Relaxed structures from a DFT study of Ta on Si's site in SiC (P63mc)

They can include metastable forms and reference structures, such as a clean host or a free molecule. Learned potentials proposed many of the starting structures, and made any amorphous part.

A periodic cell (C200Si199Ta, net moment 1 μB), relaxed in DD-r2SCAN (15.1% exact exchange):
400
Lattice="15.3472 0 0 -7.6736 13.291 0 0 0 20.0951" pbc="T T T"
Si 6.138 0 0.02
Si 6.137 5.317 -0.001
Si 4.603 7.974 -0.001
Si 7.673 7.975 -0.001
Si 3.069 10.632 -0.001
Si 6.138 10.633 -0.001
C 3.049 0.006 1.863
C 9.219 0.002 1.871
C 12.279 0.001 1.88
C 15.341 0.002 1.878
C 1.53 2.66 1.88
C 4.59 2.671 1.869
C 7.68 2.667 1.871
C 10.74 2.657 1.883
C 13.809 2.658 1.882
C -0.004 5.315 1.881
C 3.063 5.319 1.879
C 6.136 5.318 1.885
C 9.209 5.318 1.88
C 12.276 5.314 1.882
C -1.536 7.97 1.88
C 1.533 7.968 1.879
C 4.602 7.974 1.883
C 7.673 7.974 1.883
C 10.741 7.969 1.878
C -3.075 10.613 1.863
C 0.003 10.615 1.868
C 3.069 10.631 1.885
C 6.138 10.633 1.883
C 9.206 10.632 1.882
C -1.54 13.288 1.946
Si -0.004 1.773 2.51
Si 3.064 1.774 2.506
Si 6.134 1.824 2.493
Si 9.204 1.77 2.509
Si 12.276 1.772 2.511
Si -1.537 4.429 2.511
Si 1.531 4.431 2.511
Si 4.595 4.441 2.511
Si 7.676 4.439 2.512
Si 10.741 4.43 2.511
Si -3.072 7.085 2.51
Si -0.002 7.085 2.51
Si 3.067 7.087 2.511
Si 6.138 7.09 2.512
Si 9.208 7.088 2.511
Si -4.61 9.736 2.509
Si -1.536 9.742 2.506
Si 1.539 9.734 2.511
Si 4.605 9.745 2.512
Si 7.672 9.746 2.512
Si -6.151 12.406 2.509
Si -3.124 12.374 2.485
Si 0.042 12.375 2.493
Si 3.078 12.403 2.512
Si 6.137 12.405 2.511
C 6.116 1.987 4.349
C -3.223 12.317 4.332
C 0.174 12.279 4.349
C -0.006 1.773 4.401
C 3.064 1.773 4.4
C 9.199 1.767 4.401
C 12.276 1.772 4.403
C -1.538 4.429 4.402
C 1.53 4.432 4.402
C 10.741 4.429 4.403
C 4.581 4.472 4.402
C 7.687 4.463 4.402
C -3.072 7.083 4.401
C -0.001 7.084 4.402
C 3.07 7.089 4.401
C 6.139 7.095 4.402
C 9.207 7.09 4.401
C -4.621 9.719 4.398
C -1.537 9.742 4.4
C 1.559 9.706 4.401
C 4.609 9.744 4.402
C 7.671 9.746 4.401
C -6.171 12.405 4.398
C 3.104 12.401 4.402
C 6.139 12.404 4.401
Ta 6.182 0.026 4.866
Si 12.292 0 5.026
Si 15.335 0.001 5.024
Si 1.527 2.66 5.023
Si 4.566 2.717 5.031
Si 7.689 2.705 5.029
Si 10.742 2.658 5.025
Si 13.809 2.659 5.024
Si -0.005 5.314 5.024
Si 3.057 5.332 5.026
Si 6.136 5.328 5.023
Si 9.215 5.329 5.026
Si 12.277 5.314 5.024
Si -1.537 7.968 5.023
Si 1.541 7.957 5.026
Si 4.604 7.975 5.023
Si 7.673 7.976 5.023
Si 10.738 7.964 5.024
Si -3.096 10.605 5.023
Si 0.032 10.571 5.031
Si 3.077 10.625 5.023
Si 6.14 10.633 5.023
Si 9.203 10.63 5.02
Si -4.642 13.282 5.023
Si 1.583 13.281 5.029
C -0.001 0.002 6.909
C 3.069 0 6.906
C 9.218 0 6.912
C 12.283 0.001 6.91
C -1.535 2.659 6.908
C 1.533 2.659 6.908
C 4.598 2.665 6.913
C 7.678 2.668 6.912
C 10.743 2.659 6.91
C -3.07 5.316 6.908
C -0.002 5.316 6.909
C 3.065 5.319 6.911
C 6.138 5.319 6.908
C 9.212 5.321 6.91
C -4.603 7.974 6.909
C -1.535 7.973 6.908
C 1.534 7.97 6.911
C 4.604 7.975 6.908
C 7.674 7.976 6.907
C -6.138 10.634 6.905
C -3.07 10.633 6.906
C 0.003 10.625 6.913
C 3.071 10.631 6.908
C 6.14 10.633 6.907
C 6.158 0.012 6.976
Si 1.534 0.887 7.537
Si 4.605 0.886 7.54
Si 10.75 0.887 7.541
Si 13.815 0.887 7.54
Si -0.001 3.545 7.537
Si 3.065 3.548 7.543
Si 6.138 3.548 7.539
Si 12.278 3.545 7.538
Si 9.212 3.55 7.541
Si -1.536 6.202 7.537
Si 1.533 6.202 7.541
Si 4.602 6.204 7.537
Si 7.674 6.205 7.537
Si 10.745 6.204 7.54
Si -3.069 8.861 7.537
Si 0.001 8.856 7.542
Si 3.069 8.859 7.537
Si 6.139 8.861 7.536
Si 9.209 8.862 7.535
Si -4.603 11.52 7.534
Si -1.535 11.521 7.54
Si 1.537 11.517 7.539
Si 4.606 11.519 7.537
Si 7.675 11.52 7.535
Si 7.687 0.894 7.554
C 1.536 0.887 9.427
C 4.602 0.892 9.433
C 7.689 0.896 9.444
C 10.748 0.888 9.43
C 13.815 0.887 9.429
C 0 3.545 9.427
C 3.068 3.547 9.431
C 6.141 3.545 9.429
C 9.212 3.549 9.43
C 12.279 3.545 9.428
C -1.535 6.203 9.427
C 1.534 6.203 9.43
C 4.604 6.203 9.427
C 7.674 6.204 9.427
C 10.745 6.205 9.429
C -3.068 8.862 9.427
C 0.001 8.859 9.431
C 3.07 8.861 9.427
C 6.139 8.861 9.426
C 9.209 8.862 9.426
C -4.602 11.521 9.426
C -1.531 11.515 9.433
C 1.536 11.521 9.429
C 4.605 11.519 9.427
C 7.675 11.52 9.426
Si 0.002 0.001 10.048
Si 3.071 0.002 10.049
Si 6.144 0.004 10.044
Si 12.281 0 10.049
Si -1.534 2.659 10.048
Si 1.535 2.659 10.049
Si 10.745 2.66 10.05
Si -3.069 5.317 10.048
Si 0 5.317 10.049
Si 3.069 5.318 10.05
Si 6.14 5.318 10.048
Si 9.21 5.319 10.049
Si -4.603 7.977 10.048
Si -1.534 7.975 10.049
Si 1.535 7.975 10.05
Si 4.605 7.975 10.047
Si 7.674 7.976 10.047
Si -6.137 10.634 10.047
Si -3.067 10.634 10.049
Si 3.07 10.634 10.048
Si 6.14 10.633 10.047
Si 9.214 0.003 10.055
Si 4.604 2.661 10.051
Si 7.679 2.663 10.055
Si 0.002 10.632 10.051
C 0.001 0 11.932
C 3.07 0.001 11.933
C 6.141 0.002 11.931
C 9.212 0 11.937
C 12.279 0 11.933
C -1.534 2.659 11.932
C 1.535 2.659 11.933
C 4.605 2.66 11.934
C 7.675 2.662 11.937
C 10.744 2.659 11.933
C -3.069 5.317 11.932
C 0 5.317 11.932
C 3.07 5.318 11.933
C 6.139 5.318 11.933
C 9.209 5.318 11.933
C -4.604 7.976 11.932
C -1.535 7.975 11.933
C 1.536 7.975 11.933
C 4.605 7.976 11.932
C 7.674 7.976 11.931
C -6.138 10.634 11.931
C -3.069 10.634 11.933
C 0.002 10.633 11.934
C 3.071 10.633 11.933
C 6.14 10.633 11.931
Si 0 1.772 12.56
Si 3.07 1.773 12.56
Si 6.14 1.773 12.561
Si 9.209 1.773 12.562
Si 12.278 1.772 12.56
Si -1.535 4.431 12.56
Si 1.535 4.431 12.56
Si 4.605 4.432 12.562
Si 7.674 4.433 12.563
Si 10.743 4.431 12.56
Si -3.069 7.089 12.56
Si 0 7.089 12.56
Si 3.07 7.09 12.56
Si 6.139 7.09 12.56
Si 9.209 7.09 12.56
Si -4.603 9.748 12.56
Si -1.534 9.748 12.56
Si 1.536 9.747 12.562
Si 4.605 9.747 12.56
Si 7.674 9.748 12.559
Si -6.138 12.406 12.56
Si -3.068 12.407 12.56
Si 0.001 12.406 12.561
Si 3.071 12.405 12.563
Si 6.14 12.405 12.56
C -0.001 1.772 14.449
C 12.278 1.772 14.45
C -1.535 4.431 14.449
C 1.535 4.431 14.449
C 10.743 4.431 14.45
C -3.07 7.089 14.449
C 0 7.089 14.449
C 3.07 7.089 14.45
C 6.139 7.089 14.45
C 9.208 7.089 14.449
C 4.604 9.747 14.45
C 7.674 9.747 14.449
C 6.139 12.405 14.449
C 3.069 1.773 14.45
C 6.139 1.772 14.452
C 9.208 1.773 14.452
C 4.604 4.431 14.451
C 7.673 4.431 14.452
C -4.604 9.748 14.45
C -1.535 9.747 14.45
C 1.535 9.747 14.451
C -6.138 12.405 14.45
C -3.069 12.406 14.451
C 0 12.406 14.452
C 3.07 12.405 14.452
Si 0 0 15.069
Si 3.07 0.001 15.071
Si 6.139 0 15.072
Si 9.208 0 15.072
Si 12.278 0 15.07
Si -1.535 2.658 15.07
Si 1.534 2.659 15.069
Si 4.604 2.658 15.071
Si 7.673 2.658 15.072
Si 10.743 2.659 15.07
Si -3.07 5.317 15.07
Si 0 5.317 15.069
Si 3.069 5.317 15.07
Si 6.139 5.318 15.071
Si 9.208 5.318 15.07
Si -4.605 7.975 15.069
Si -1.535 7.974 15.069
Si 1.535 7.975 15.07
Si 4.604 7.975 15.071
Si 7.673 7.975 15.07
Si -6.139 10.633 15.07
Si -3.069 10.634 15.071
Si -0.001 10.633 15.071
Si 3.07 10.633 15.071
Si 6.139 10.633 15.07
C 3.07 0.001 16.956
C 6.138 0 16.957
C 9.207 0 16.957
C 12.277 0 16.954
C 15.346 0 16.952
C -1.536 2.658 16.953
C 1.533 2.659 16.951
C 4.603 2.658 16.957
C 7.673 2.657 16.957
C 10.743 2.659 16.953
C -3.07 5.316 16.953
C -0.001 5.316 16.953
C 3.069 5.317 16.953
C 6.138 5.317 16.955
C 9.207 5.317 16.954
C -1.535 7.973 16.951
C 1.534 7.974 16.953
C 4.604 7.975 16.955
C 7.673 7.975 16.954
C 10.742 7.974 16.952
C -6.14 10.633 16.953
C -3.069 10.633 16.956
C -0.001 10.633 16.957
C 3.069 10.632 16.955
C 6.138 10.633 16.954
Si 1.532 0.888 17.578
Si 4.605 0.885 17.586
Si 7.671 0.885 17.587
Si 10.743 0.887 17.581
Si 13.811 0.886 17.581
Si -0.002 3.544 17.581
Si 3.067 3.545 17.579
Si 6.138 3.546 17.582
Si 9.209 3.545 17.581
Si 12.277 3.544 17.582
Si -1.536 6.202 17.581
Si 1.533 6.202 17.581
Si 4.603 6.203 17.583
Si 7.673 6.203 17.583
Si 10.742 6.202 17.581
Si -3.07 8.858 17.578
Si -0.001 8.858 17.579
Si 3.069 8.86 17.583
Si 6.138 8.861 17.583
Si 9.208 8.861 17.582
Si -4.606 11.518 17.581
Si -1.535 11.521 17.586
Si 1.535 11.518 17.582
Si 4.604 11.519 17.583
Si 7.673 11.519 17.582
C 1.529 0.889 19.465
C 4.605 0.885 19.482
C 7.67 0.884 19.482
C 10.744 0.887 19.469
C 13.81 0.887 19.47
C -0.003 3.544 19.471
C 3.064 3.546 19.467
C 6.137 3.546 19.471
C 9.21 3.545 19.469
C 12.276 3.544 19.472
C -1.537 6.2 19.471
C 1.532 6.201 19.47
C 4.602 6.202 19.473
C 7.672 6.202 19.473
C 10.742 6.201 19.47
C -3.07 8.855 19.465
C -0.002 8.856 19.467
C 3.068 8.86 19.473
C 6.138 8.86 19.473
C 9.207 8.86 19.472
C -4.606 11.518 19.469
C -1.535 11.521 19.482
C 1.535 11.517 19.471
C 4.603 11.518 19.473
C 7.672 11.519 19.472
Si 3.06 0.002 20.083
Si 9.213 0 20.087
Si 12.278 0 20.092
Si 15.344 0.001 20.09
Si 1.531 2.659 20.091
Si 4.597 2.664 20.086
Si 7.676 2.663 20.087
Si 10.742 2.658 20.093
Si 13.81 2.658 20.093
Si -0.002 5.315 20.092
Si 3.066 5.317 20.091
Si 9.208 5.317 20.092
Si 12.276 5.315 20.093
Si -1.536 7.971 20.091
Si 1.533 7.972 20.091
Si 10.742 7.972 20.09
Si -3.073 10.624 20.083
Si 0.001 10.624 20.086
Si 9.207 10.632 20.093

A periodic cell (C200Si199Ta, charge -1, net moment 2 μB), relaxed in DD-r2SCAN (15.1% exact exchange):
400
Lattice="15.3472 0 0 -7.6736 13.291 0 0 0 20.0951" pbc="T T T"
Si -0.001 0.001 0
Si 9.209 0.001 0
Si 12.277 0.001 -0.001
Si -1.535 2.658 -0.001
Si 1.532 2.658 -0.002
Si 4.604 2.657 0.002
Si 7.676 2.658 -0.002
Si 10.743 2.658 -0.001
Si -3.07 5.315 0
Si -0.002 5.315 -0.002
Si 3.068 5.316 0.001
Si 6.139 5.316 0.001
Si 9.209 5.315 -0.002
Si 1.533 7.975 0.002
Si 4.604 7.976 0.001
Si 7.674 7.975 0.002
Si -3.07 10.633 0.045
Si 3.07 10.635 -0.002
Si 6.138 10.635 -0.002
C -0.001 0.001 1.883
C 3.054 0.014 1.865
C 6.154 0.014 1.865
C 9.209 0.001 1.883
C 12.277 0.001 1.882
C -1.536 2.658 1.882
C 1.53 2.661 1.879
C 4.604 2.66 1.885
C 7.678 2.661 1.879
C 10.744 2.658 1.882
C -3.07 5.316 1.883
C 0 5.311 1.879
C 3.069 5.316 1.884
C 6.139 5.316 1.884
C 9.208 5.311 1.879
C -1.53 7.955 1.865
C 1.535 7.974 1.885
C 4.604 7.975 1.884
C 7.672 7.974 1.885
C 10.738 7.955 1.865
C 0.02 10.639 1.865
C 3.074 10.635 1.879
C 6.134 10.635 1.879
C 9.188 10.639 1.865
C -3.07 10.633 1.961
Si -0.001 1.772 2.511
Si 3.062 1.779 2.514
Si 6.146 1.779 2.514
Si 9.209 1.772 2.511
Si 12.277 1.772 2.511
Si -1.536 4.43 2.511
Si 1.532 4.429 2.512
Si 4.604 4.431 2.514
Si 7.675 4.429 2.512
Si 10.743 4.43 2.511
Si -3.07 7.095 2.512
Si 0.002 7.079 2.514
Si 3.069 7.089 2.514
Si 6.138 7.089 2.514
Si 9.206 7.079 2.514
Si -4.659 9.716 2.512
Si -1.481 9.716 2.512
Si 1.544 9.75 2.514
Si 4.604 9.749 2.512
Si 7.664 9.75 2.514
Si -6.134 12.402 2.512
Si -0.006 12.402 2.512
Si 3.069 12.406 2.511
Si 6.139 12.406 2.511
Si -3.07 12.468 2.512
C -4.833 9.615 4.334
C -1.307 9.615 4.334
C -3.07 12.669 4.334
C -0.003 1.774 4.403
C 3.045 1.817 4.401
C 6.163 1.817 4.401
C 9.211 1.774 4.403
C 12.277 1.772 4.402
C -1.535 4.427 4.403
C 1.535 4.431 4.401
C 4.604 4.436 4.402
C 7.673 4.431 4.401
C 10.743 4.427 4.403
C 0.026 7.045 4.401
C 9.182 7.045 4.401
C -3.07 7.091 4.403
C 3.074 7.086 4.402
C 6.133 7.086 4.402
C 1.585 9.746 4.401
C 4.604 9.746 4.401
C 7.623 9.746 4.401
C -6.137 12.404 4.403
C -0.003 12.404 4.403
C 3.072 12.407 4.403
C 6.136 12.407 4.403
Ta -3.07 10.633 4.726
Si 0.001 0 5.023
Si 9.207 0 5.023
Si 12.277 0.002 5.023
Si 3.056 0.052 5.028
Si 6.152 0.052 5.028
Si 1.525 2.673 5.025
Si 4.604 2.666 5.019
Si 7.682 2.673 5.025
Si 10.744 2.657 5.023
Si 13.81 2.657 5.023
Si -3.07 5.318 5.023
Si 0.007 5.302 5.025
Si 3.069 5.317 5.021
Si 6.139 5.317 5.021
Si 9.2 5.302 5.025
Si -1.496 7.937 5.028
Si 10.704 7.937 5.028
Si 1.541 7.971 5.019
Si 4.604 7.975 5.021
Si 7.667 7.971 5.019
Si 0.052 10.618 5.028
Si 3.086 10.634 5.025
Si 6.122 10.634 5.025
Si 9.156 10.618 5.028
C -0.002 0.001 6.91
C 3.064 0.008 6.912
C 6.143 0.008 6.912
C 9.21 0.001 6.91
C 12.277 0.001 6.909
C -1.536 2.658 6.909
C 1.53 2.661 6.912
C 4.604 2.66 6.907
C 7.678 2.661 6.912
C 10.744 2.658 6.909
C -3.07 5.315 6.91
C 0 5.312 6.912
C 3.069 5.316 6.907
C 6.139 5.316 6.907
C 9.208 5.312 6.912
C -1.53 7.967 6.912
C 1.536 7.974 6.907
C 4.604 7.975 6.907
C 7.672 7.974 6.907
C 10.738 7.967 6.912
C -3.07 10.633 6.931
C 0.009 10.633 6.912
C 3.073 10.636 6.912
C 6.134 10.636 6.912
C 9.199 10.633 6.912
Si 1.534 0.887 7.539
Si 4.604 0.885 7.533
Si 7.673 0.887 7.539
Si 10.743 0.886 7.536
Si 13.812 0.886 7.536
Si -0.001 3.544 7.54
Si 3.068 3.544 7.534
Si 6.139 3.544 7.534
Si 9.209 3.544 7.54
Si 12.277 3.545 7.536
Si -1.535 6.202 7.539
Si 1.533 6.203 7.534
Si 4.604 6.203 7.533
Si 7.674 6.203 7.534
Si 10.742 6.202 7.539
Si -3.07 8.876 7.52
Si -0.002 8.862 7.533
Si 3.069 8.862 7.534
Si 6.139 8.862 7.534
Si 9.21 8.862 7.533
Si -4.591 11.511 7.52
Si -1.548 11.511 7.52
Si 1.535 11.519 7.539
Si 4.604 11.52 7.54
Si 7.673 11.519 7.539
C 1.532 0.888 9.43
C 4.604 0.886 9.427
C 7.676 0.888 9.43
C 10.743 0.887 9.428
C 13.811 0.887 9.428
C -0.001 3.544 9.43
C 3.069 3.544 9.427
C 6.139 3.544 9.427
C 9.209 3.544 9.43
C 12.277 3.544 9.428
C -1.535 6.2 9.43
C 1.534 6.203 9.427
C 4.604 6.203 9.426
C 7.673 6.203 9.427
C 10.742 6.2 9.43
C -3.07 8.853 9.428
C 0 8.861 9.427
C 3.069 8.861 9.427
C 6.139 8.861 9.427
C 9.208 8.861 9.427
C -4.611 11.523 9.428
C -1.528 11.523 9.428
C 1.537 11.52 9.43
C 4.604 11.52 9.43
C 7.67 11.52 9.43
Si -0.001 0 10.048
Si 9.208 0 10.048
Si 12.277 0.001 10.048
Si -1.535 2.658 10.048
Si 1.534 2.658 10.047
Si 4.604 2.656 10.046
Si 7.674 2.658 10.047
Si 10.743 2.658 10.048
Si -3.07 5.316 10.048
Si -0.001 5.317 10.047
Si 3.069 5.316 10.045
Si 6.139 5.316 10.045
Si 9.209 5.317 10.047
Si -4.601 7.975 10.045
Si -1.538 7.975 10.045
Si 1.532 7.976 10.046
Si 4.604 7.975 10.045
Si 7.675 7.976 10.046
Si -6.137 10.635 10.045
Si -3.07 10.633 10.033
Si -0.002 10.635 10.045
Si 3.069 10.633 10.047
Si 6.139 10.633 10.047
Si -4.605 13.288 10.045
Si -1.534 13.288 10.045
C -0.001 0 11.933
C 3.069 0.001 11.933
C 6.139 0.001 11.933
C 9.208 0 11.933
C 12.277 0 11.932
C -1.535 2.658 11.932
C 1.535 2.659 11.933
C 4.604 2.659 11.932
C 7.673 2.659 11.933
C 10.743 2.658 11.932
C -3.07 5.316 11.933
C 0 5.317 11.933
C 3.069 5.317 11.931
C 6.138 5.317 11.931
C 9.207 5.317 11.933
C -4.605 7.974 11.933
C -1.534 7.974 11.933
C 1.535 7.975 11.932
C 4.604 7.974 11.931
C 7.673 7.975 11.932
C -6.14 10.633 11.933
C -3.07 10.633 11.928
C 0 10.633 11.933
C 3.069 10.632 11.933
C 6.138 10.632 11.933
Si 0 1.772 12.559
Si 3.07 1.771 12.56
Si 6.138 1.771 12.56
Si 9.208 1.772 12.559
Si 12.277 1.772 12.56
Si -1.535 4.431 12.559
Si 1.535 4.431 12.559
Si 4.604 4.43 12.559
Si 7.673 4.431 12.559
Si 10.742 4.431 12.559
Si -3.07 7.09 12.559
Si -0.001 7.09 12.56
Si 3.069 7.089 12.559
Si 6.139 7.089 12.559
Si 9.209 7.09 12.56
Si -4.603 9.748 12.557
Si -1.536 9.748 12.557
Si 1.533 9.747 12.56
Si 4.604 9.746 12.559
Si 7.674 9.747 12.56
Si -6.138 12.405 12.559
Si -3.07 12.404 12.557
Si -0.001 12.405 12.559
Si 3.069 12.405 12.559
Si 6.139 12.405 12.559
C 0 1.773 14.449
C 9.208 1.773 14.449
C 12.277 1.772 14.45
C -1.535 4.43 14.449
C 1.535 4.431 14.449
C 4.604 4.431 14.45
C 7.673 4.431 14.449
C 10.742 4.43 14.449
C 3.069 7.089 14.45
C 6.138 7.089 14.45
C 4.604 9.746 14.449
C 3.069 12.405 14.449
C 6.138 12.405 14.449
C 3.069 1.772 14.451
C 6.138 1.772 14.451
C -3.07 7.089 14.45
C 0 7.089 14.451
C 9.208 7.089 14.451
C -4.604 9.747 14.45
C -1.536 9.747 14.45
C 1.534 9.747 14.451
C 7.674 9.747 14.451
C -6.139 12.405 14.45
C -3.07 12.405 14.45
C 0 12.405 14.45
Si 0 0 15.069
Si 3.07 -0.001 15.072
Si 6.138 -0.001 15.072
Si 9.208 0 15.069
Si 12.277 0 15.07
Si -1.535 2.658 15.07
Si 1.535 2.659 15.07
Si 4.604 2.658 15.071
Si 7.673 2.659 15.07
Si 10.743 2.658 15.07
Si -3.07 5.317 15.069
Si 0 5.317 15.07
Si 3.069 5.317 15.071
Si 6.138 5.317 15.071
Si 9.207 5.317 15.07
Si -4.603 7.976 15.072
Si -1.536 7.976 15.072
Si 1.534 7.975 15.071
Si 4.604 7.975 15.071
Si 7.673 7.975 15.071
Si -6.138 10.633 15.072
Si -3.07 10.633 15.072
Si -0.002 10.633 15.072
Si 3.069 10.632 15.07
Si 6.139 10.632 15.07
C -0.001 0.001 16.951
C 9.209 0.001 16.951
C 12.277 0 16.953
C -1.535 2.658 16.953
C 1.535 2.659 16.952
C 4.604 2.659 16.954
C 7.673 2.659 16.952
C 10.743 2.658 16.953
C -3.07 5.315 16.951
C 0 5.316 16.952
C 3.069 5.317 16.955
C 6.138 5.317 16.955
C 9.207 5.316 16.952
C -4.603 7.976 16.957
C -1.536 7.976 16.957
C 1.535 7.975 16.954
C 4.604 7.975 16.955
C 7.673 7.975 16.954
C -6.138 10.634 16.957
C -3.07 10.633 16.957
C -0.002 10.634 16.957
C 3.07 10.633 16.952
C 6.138 10.633 16.952
C -4.605 13.29 16.957
C -1.535 13.29 16.957
Si 1.533 0.887 17.581
Si 4.604 0.887 17.584
Si 7.675 0.887 17.581
Si 10.743 0.886 17.583
Si 13.812 0.886 17.583
Si -0.001 3.544 17.582
Si 3.069 3.544 17.584
Si 6.139 3.544 17.584
Si 9.208 3.544 17.582
Si 12.277 3.544 17.583
Si -1.536 6.201 17.581
Si 1.534 6.203 17.584
Si 4.604 6.203 17.585
Si 7.673 6.203 17.584
Si 10.743 6.201 17.581
Si -3.07 8.865 17.592
Si 0 8.861 17.584
Si 3.069 8.861 17.584
Si 6.139 8.861 17.584
Si 9.208 8.861 17.584
Si -4.601 11.517 17.592
Si -1.538 11.517 17.592
Si 1.536 11.52 17.581
Si 4.604 11.519 17.582
Si 7.672 11.52 17.581
C 1.53 0.888 19.466
C 4.604 0.887 19.471
C 7.678 0.888 19.466
C 10.744 0.887 19.471
C 13.811 0.887 19.471
C -0.001 3.544 19.469
C 3.069 3.544 19.473
C 6.139 3.544 19.473
C 9.209 3.544 19.469
C 12.277 3.544 19.471
C -1.536 6.198 19.466
C 1.534 6.202 19.473
C 4.604 6.203 19.474
C 7.674 6.202 19.473
C 10.743 6.198 19.466
C -3.07 8.865 19.485
C 0.001 8.86 19.471
C 3.069 8.861 19.473
C 6.139 8.861 19.473
C 9.207 8.86 19.471
C -4.601 11.517 19.485
C -1.539 11.517 19.485
C 1.538 11.522 19.466
C 4.604 11.52 19.469
C 7.67 11.522 19.466
Si 3.064 0.005 20.091
Si 6.144 0.005 20.091
Si -1.534 7.968 20.091
Si 10.741 7.968 20.091
Si 0.006 10.635 20.091
Si 9.201 10.635 20.091
